Relaxed surfaces of NiRhAs (P4/nmm)

Miller indices refer to the conventional cell with roughly a = 3.5 Å, c = 6.2 Å. A slab's termination, or an adsorbate's site, needn't be the most stable one. Unless it was free, the lattice is the bulk crystal's, which may come from another functional.

A (001) slab (4 As, 4 Ni and 4 Rh atoms), relaxed in RPBE:
12
Lattice="3.6376 0 0 0 3.6376 0 0 0 25.0707" pbc="T T F"
Rh 0.909 0.909 7.347
As 2.728 2.728 7.762
Ni 2.728 0.909 9.421
Ni 0.909 2.728 9.421
As 0.909 0.909 10.989
Rh 2.728 2.728 11.681
Rh 0.909 0.909 13.39
As 2.728 2.728 14.082
Ni 2.728 0.909 15.65
Ni 0.909 2.728 15.65
As 0.909 0.909 17.309
Rh 2.728 2.728 17.723

A (001) slab with O added as an adsorbate (8 As, 8 Ni, 1 O and 8 Rh atoms), relaxed in RPBE with the first 16 atoms held:
25
Lattice="3.6376 3.6376 0 -3.6376 3.6376 0 0 0 25.0707" pbc="T T F"
Rh 0.909 0.909 6.097
Rh 0.909 4.547 6.097
As -0.909 2.728 6.512
As 2.728 2.728 6.512
Ni -0.909 0.909 8.171
Ni -2.728 2.728 8.171
Ni 0.909 2.728 8.171
Ni -0.909 4.547 8.171
As 0.909 0.909 9.739
As 0.909 4.547 9.739
Rh -0.909 2.728 10.431
Rh 2.728 2.728 10.431
Rh 0.909 0.909 12.14
Rh 0.909 4.547 12.14
As -0.909 2.728 12.832
As 2.728 2.728 12.832
Ni 0.913 2.739 14.321
Ni -0.899 4.55 14.321
Ni 2.723 4.533 14.454
Ni 0.895 6.36 14.454
As 0.916 4.554 16.124
As 0.695 0.695 16.245
Rh -0.815 2.823 16.328
Rh 2.328 2.328 16.575
O 3.608 3.608 17.672

A (001) slab with O added as an adsorbate (8 As, 8 Ni, 1 O and 8 Rh atoms), relaxed in RPBE with the first 16 atoms held:
25
Lattice="3.6376 3.6376 0 -3.6376 3.6376 0 0 0 25.0707" pbc="T T F"
Rh 0.909 0.909 6.097
Rh 0.909 4.547 6.097
As -0.909 2.728 6.512
As 2.728 2.728 6.512
Ni -0.909 0.909 8.171
Ni -2.728 2.728 8.171
Ni 0.909 2.728 8.171
Ni -0.909 4.547 8.171
As 0.909 0.909 9.739
As 0.909 4.547 9.739
Rh -0.909 2.728 10.431
Rh 2.728 2.728 10.431
Rh 0.909 0.909 12.14
Rh 0.909 4.547 12.14
As -0.909 2.728 12.832
As 2.728 2.728 12.832
Ni -0.838 4.547 14.348
Ni 0.893 2.701 14.4
Ni -2.744 2.755 14.4
Ni 2.71 4.547 14.416
As -2.581 4.547 16.019
As 0.866 4.547 16.1
Rh 2.574 2.705 16.49
Rh -1.064 2.752 16.49
O -0.02 0.909 17.451

A (001) slab with O added as an adsorbate (8 As, 8 Ni, 1 O and 8 Rh atoms), relaxed in RPBE with the first 16 atoms held:
25
Lattice="3.6376 3.6376 0 -3.6376 3.6376 0 0 0 25.0707" pbc="T T F"
Rh 0.909 0.909 6.097
Rh 0.909 4.547 6.097
As -0.909 2.728 6.512
As 2.728 2.728 6.512
Ni -0.909 0.909 8.171
Ni -2.728 2.728 8.171
Ni 0.909 2.728 8.171
Ni -0.909 4.547 8.171
As 0.909 0.909 9.739
As 0.909 4.547 9.739
Rh -0.909 2.728 10.431
Rh 2.728 2.728 10.431
Rh 0.909 0.909 12.14
Rh 0.909 4.547 12.14
As -0.909 2.728 12.832
As 2.728 2.728 12.832
Ni 0.909 2.745 14.391
Ni -0.893 4.547 14.391
Ni 2.711 4.547 14.391
Ni 0.909 6.349 14.391
As 0.909 0.909 15.928
As 0.909 4.547 16.108
Rh -0.909 2.728 16.452
Rh 2.728 2.728 16.452
O 0.909 0.909 17.669

A (001) slab (8 As, 8 Ni and 8 Rh atoms), relaxed in RPBE with the first 16 atoms held:
24
Lattice="3.6376 3.6376 0 -3.6376 3.6376 0 0 0 25.0707" pbc="T T F"
Rh 0.909 0.909 6.097
Rh 0.909 4.547 6.097
As -0.909 2.728 6.512
As 2.728 2.728 6.512
Ni -0.909 0.909 8.171
Ni -2.728 2.728 8.171
Ni 0.909 2.728 8.171
Ni -0.909 4.547 8.171
As 0.909 0.909 9.739
As 0.909 4.547 9.739
Rh -0.909 2.728 10.431
Rh 2.728 2.728 10.431
Rh 0.909 0.909 12.14
Rh 0.909 4.547 12.14
As -0.909 2.728 12.832
As 2.728 2.728 12.832
Ni -0.909 0.909 14.423
Ni -2.728 2.728 14.423
Ni 0.909 2.728 14.375
Ni -0.909 4.547 14.375
As 0.887 0.887 16.065
As 0.931 4.569 16.065
Rh 2.658 2.658 16.469
Rh -0.84 2.798 16.468

A (001) slab with OH added as an adsorbate (8 As, 1 H, 8 Ni, 1 O and 8 Rh atoms), relaxed in RPBE with the first 16 atoms held:
26
Lattice="3.6376 3.6376 0 -3.6376 3.6376 0 0 0 25.0707" pbc="T T F"
Rh 0.909 0.909 6.097
Rh 0.909 4.547 6.097
As -0.909 2.728 6.512
As 2.728 2.728 6.512
Ni -0.909 0.909 8.171
Ni -2.728 2.728 8.171
Ni 0.909 2.728 8.171
Ni -0.909 4.547 8.171
As 0.909 0.909 9.739
As 0.909 4.547 9.739
Rh -0.909 2.728 10.431
Rh 2.728 2.728 10.431
Rh 0.909 0.909 12.14
Rh 0.909 4.547 12.14
As -0.909 2.728 12.832
As 2.728 2.728 12.832
Ni 0.929 2.721 14.401
Ni 2.728 4.539 14.364
Ni -0.909 4.553 14.407
Ni 0.89 6.358 14.401
As -2.725 4.523 16.06
As 0.906 4.523 16.06
Rh -0.909 2.694 16.398
Rh 2.728 2.858 16.636
O -0.909 6.173 18.612
H 2.728 3.38 19.094

A (001) slab with OH added as an adsorbate (8 As, 1 H, 8 Ni, 1 O and 8 Rh atoms), relaxed in RPBE with the first 16 atoms held:
26
Lattice="3.6376 3.6376 0 -3.6376 3.6376 0 0 0 25.0707" pbc="T T F"
Rh 0.909 0.909 6.097
Rh 0.909 4.547 6.097
As -0.909 2.728 6.512
As 2.728 2.728 6.512
Ni -0.909 0.909 8.171
Ni -2.728 2.728 8.171
Ni 0.909 2.728 8.171
Ni -0.909 4.547 8.171
As 0.909 0.909 9.739
As 0.909 4.547 9.739
Rh -0.909 2.728 10.431
Rh 2.728 2.728 10.431
Rh 0.909 0.909 12.14
Rh 0.909 4.547 12.14
As -0.909 2.728 12.832
As 2.728 2.728 12.832
Ni 0.91 2.728 14.307
Ni -0.906 4.55 14.306
Ni 2.733 4.532 14.502
Ni 0.895 6.375 14.483
As 0.921 4.578 16.108
As 0.717 0.733 16.318
Rh -0.802 2.861 16.398
Rh -1.246 6.022 16.439
O 3.498 3.685 18.023
H -3.1 3.158 18.491
